Relaxed structures: Pm-3m Fe4N(111) on P6/mmm TaB2(0001)

1 cell of Fe4N(111) on 3 of TaB2(0001), with [1-10] along [1-100]; the film is strained by −0.4% and −0.4% in the plane and +0.4% along its normal. The learned potential PET-MAD placed the film on the substrate, for up to three pairs of terminations. DFT then relaxed up to 6 Å on each side of the interface, with the rest of the substrate held and the rest of the film rigid, and the same atoms of each slab alone.

The interface (24 B, 24 Fe, 6 N and 12 Ta atoms), relaxed in r2SCAN+rVV10:
66
Lattice="0 5.3381 0 -4.623 -2.6691 0 0 0 40.32" pbc="T T F"
B -4.621 -0.891 7.262
B -4.622 0.887 7.262
B -1.54 0.887 7.262
B -3.08 1.777 7.262
B -3.081 3.556 7.262
B -1.539 4.447 7.262
Ta -3.082 -0.002 8.89
Ta -1.541 2.667 8.89
Ta 0 5.336 8.89
B -3.083 -1.78 10.526
B -1.541 -0.89 10.526
B -1.542 0.89 10.526
B -3.082 1.779 10.526
B 0 1.779 10.526
B -0.001 3.559 10.526
Ta -3.082 0 12.168
Ta 0 0 12.168
Ta -1.541 2.669 12.168
B -3.082 -1.779 13.823
B -1.541 -0.89 13.823
B -1.541 0.89 13.823
B -3.082 1.779 13.823
B 0 1.779 13.823
B 0 3.559 13.823
Ta -3.081 -0.003 15.471
Ta -1.54 2.671 15.471
Ta -0.001 5.337 15.466
B -3.081 -1.774 17.143
B -1.536 0.886 17.143
B -3.081 1.778 17.119
B -0.005 3.558 17.145
B -4.622 -0.89 17.153
B -1.541 4.448 17.154
Ta -3.079 0.037 18.721
Ta -1.573 2.65 18.72
Ta -4.592 2.651 18.719
Fe -3.083 1.781 20.921
Fe -3.002 -1.108 20.97
Fe -1.004 0.481 20.966
Fe -0.624 3.297 20.966
N -0.003 1.782 21.974
Fe -3.91 -2.246 23.103
Fe -3.804 0.412 23.103
Fe -1.538 1.848 23.102
Fe -1.543 -0.883 23.195
N -3.085 1.783 24.203
Fe -2.311 0.457 25.313
Fe -4.621 1.777 25.313
Fe -0.003 1.783 25.299
Fe -2.324 3.116 25.315
N -1.546 -0.886 26.403
Fe -3.087 -0.886 27.501
Fe -0.775 0.448 27.501
Fe -3.087 1.783 27.501
Fe -0.775 3.117 27.501
N -0.004 1.783 28.6
Fe -3.857 -2.221 29.698
Fe -1.546 -0.886 29.698
Fe -3.857 0.448 29.698
Fe -1.546 1.783 29.698
N -3.087 1.783 30.797
Fe -2.316 0.448 31.895
Fe -0.004 1.783 31.895
Fe -2.316 3.117 31.895
Fe -0.004 4.452 31.895
N -1.546 -0.886 32.994

The strained slab of Pm-3m Fe4N(111) alone (24 Fe and 6 N atoms), relaxed in r2SCAN+rVV10:
30
Lattice="0 5.3381 0 -4.623 -2.6691 0 0 0 25.6" pbc="T T F"
Fe -2.98 -0.873 6.824
Fe -0.834 3.21 6.834
Fe -0.847 0.353 6.85
Fe -3.097 1.784 6.977
N -0.003 1.784 7.781
Fe -3.865 -2.198 8.989
Fe -1.544 -0.887 8.996
Fe -3.867 0.427 8.991
Fe -1.518 1.785 8.993
N -3.085 1.782 10.073
Fe -2.314 0.452 11.167
Fe -4.62 1.783 11.168
Fe -0.001 1.781 11.169
Fe -2.316 3.111 11.17
N -1.544 -0.887 12.251
Fe -3.085 -0.887 13.349
Fe -0.773 0.447 13.349
Fe -3.085 1.782 13.349
Fe -0.773 3.116 13.349
N -0.003 1.782 14.448
Fe -3.855 -2.222 15.547
Fe -1.544 -0.887 15.547
Fe -3.855 0.447 15.547
Fe -1.544 1.782 15.547
N -3.085 1.782 16.645
Fe -2.314 0.447 17.744
Fe -0.003 1.782 17.744
Fe -2.314 3.116 17.744
Fe -0.003 4.451 17.744
N -1.544 -0.887 18.842

The interface (24 B, 24 Fe, 6 N and 12 Ta atoms), relaxed in r2SCAN+rVV10:
66
Lattice="0 5.3381 0 -4.623 -2.6691 0 0 0 38.4" pbc="T T F"
B -4.621 -0.891 6.792
B -4.622 0.887 6.792
B -1.54 0.887 6.792
B -3.08 1.777 6.792
B -3.081 3.556 6.792
B -1.539 4.447 6.792
Ta -3.082 -0.002 8.421
Ta -1.541 2.667 8.421
Ta 0 5.336 8.421
B -3.083 -1.78 10.057
B -1.541 -0.89 10.057
B -1.542 0.89 10.057
B -3.082 1.779 10.057
B 0 1.779 10.057
B -0.001 3.559 10.057
Ta -3.082 0 11.698
Ta 0 0 11.698
Ta -1.541 2.669 11.698
B -3.082 -1.779 13.353
B -1.541 -0.89 13.353
B -1.541 0.89 13.353
B -3.082 1.779 13.353
B 0 1.779 13.353
B 0 3.559 13.353
Ta -4.62 -2.663 14.992
Ta -3.086 -0.001 14.991
Ta -1.537 2.664 14.994
B -1.54 4.448 16.619
B -3.073 -1.772 16.667
B -4.622 -0.889 16.698
B -1.538 0.879 16.666
B -3.082 1.78 16.654
B -0.009 3.563 16.672
Ta -3.048 0.027 18.256
Ta -4.617 2.634 18.253
Ta -1.579 2.681 18.257
N -1.538 4.444 19.471
Fe -3.064 -1.098 20.625
Fe -0.956 0.518 20.634
Fe -3.082 1.772 20.622
Fe -0.61 3.233 20.638
N -4.622 -0.893 21.681
Fe -3.829 0.427 22.805
Fe -1.535 1.796 22.807
Fe -3.866 3.101 22.803
Fe -1.537 4.445 22.838
N -3.079 1.775 23.909
Fe -4.62 -0.895 25.008
Fe -2.317 0.44 25.017
Fe -4.617 1.781 25.016
Fe -2.305 3.103 25.017
N -1.539 4.443 26.111
Fe -3.08 -0.895 27.209
Fe -0.769 0.44 27.209
Fe -3.08 1.774 27.209
Fe -0.769 3.109 27.209
N -4.621 -0.895 28.308
Fe -3.851 0.439 29.407
Fe -1.539 1.774 29.407
Fe -3.851 3.109 29.407
Fe -1.539 4.443 29.407
N -3.08 1.774 30.505
Fe -4.621 -0.895 31.604
Fe -2.31 0.439 31.604
Fe -4.621 1.774 31.604
Fe -2.31 3.109 31.604

The strained slab of Pm-3m Fe4N(111) alone (24 Fe and 6 N atoms), relaxed in r2SCAN+rVV10:
30
Lattice="0 5.3381 0 -4.623 -2.6691 0 0 0 25.6" pbc="T T F"
N -1.54 4.448 6.8
Fe -3.047 -0.892 7.811
Fe -0.791 0.405 7.821
Fe -0.788 3.144 7.813
Fe -3.081 1.787 8.16
N -0.001 1.778 8.905
Fe -1.539 -0.888 10.034
Fe -3.858 -2.212 10.072
Fe -3.859 0.429 10.073
Fe -1.524 1.778 10.076
N -3.082 1.778 11.17
Fe -2.314 0.445 12.262
Fe -4.622 1.778 12.26
Fe -0.001 1.778 12.262
Fe -2.313 3.112 12.261
N -1.542 4.447 13.349
Fe -3.083 -0.891 14.448
Fe -0.771 0.443 14.448
Fe -3.083 1.778 14.448
Fe -0.771 3.112 14.448
N -0.001 1.778 15.547
Fe -3.853 0.443 16.645
Fe -1.542 1.778 16.645
Fe -3.853 3.112 16.645
Fe -1.542 4.447 16.645
N -3.083 1.778 17.744
Fe -2.312 0.443 18.842
Fe -0.001 1.778 18.842
Fe -2.312 3.112 18.842
Fe -0.001 4.447 18.842

The interface (24 B, 24 Fe, 6 N and 12 Ta atoms), relaxed in r2SCAN+rVV10:
66
Lattice="0 5.3381 0 -4.623 -2.6691 0 0 0 38.4" pbc="T T F"
Ta -3.084 -0.001 6.512
Ta -0.002 -0.001 6.512
Ta -1.543 2.668 6.512
B -3.083 -1.779 8.064
B -1.543 -0.891 8.064
B -1.542 0.89 8.064
B -3.084 1.778 8.064
B -0.002 1.778 8.064
B -0.002 3.559 8.064
Ta -3.082 -0.001 9.729
Ta -1.541 2.668 9.729
Ta 0 5.337 9.729
B -3.082 -1.779 11.386
B -1.541 -0.89 11.386
B -1.541 0.89 11.386
B -3.082 1.779 11.386
B 0 1.779 11.386
B 0 3.559 11.386
Ta -3.082 0 13.041
Ta 0 0 13.041
Ta -1.541 2.669 13.041
B -3.084 -1.78 14.686
B -1.544 -0.89 14.688
B -4.622 0.882 14.684
B -1.536 0.889 14.68
B -3.084 1.779 14.685
B -0.005 1.779 14.677
Ta -3.077 0.002 16.287
Ta -4.622 2.657 16.291
Ta -1.549 2.669 16.301
B -0.005 1.78 17.806
B -3.129 -1.752 18.017
B -4.617 0.846 18.013
B -1.507 0.896 17.951
B -1.539 -0.886 18.081
B -3.079 1.777 18.075
Fe -4.525 -0.855 19.833
Fe -2.244 0.412 19.857
Fe -2.354 3.203 19.902
Fe -4.565 1.726 19.958
N -1.474 1.822 20.974
Fe -3.018 -0.86 22.083
Fe -0.698 0.485 22.054
Fe -3.004 1.785 22.076
Fe -0.719 3.136 22.081
N -4.566 1.827 23.166
Fe -3.804 -2.163 24.26
Fe -1.486 -0.821 24.27
Fe -3.806 0.513 24.283
Fe -1.49 1.845 24.273
N -3.033 -0.827 25.355
Fe -4.574 -0.827 26.453
Fe -2.262 0.507 26.453
Fe -4.574 1.842 26.453
Fe -2.262 3.176 26.453
N -1.492 1.842 27.552
Fe -3.033 -0.827 28.651
Fe -0.721 0.507 28.651
Fe -3.033 1.842 28.651
Fe -0.721 3.176 28.651
N -4.574 1.842 29.749
Fe -3.803 -2.162 30.848
Fe -1.492 -0.827 30.848
Fe -3.803 0.507 30.848
Fe -1.492 1.842 30.848
N -3.033 -0.827 31.946
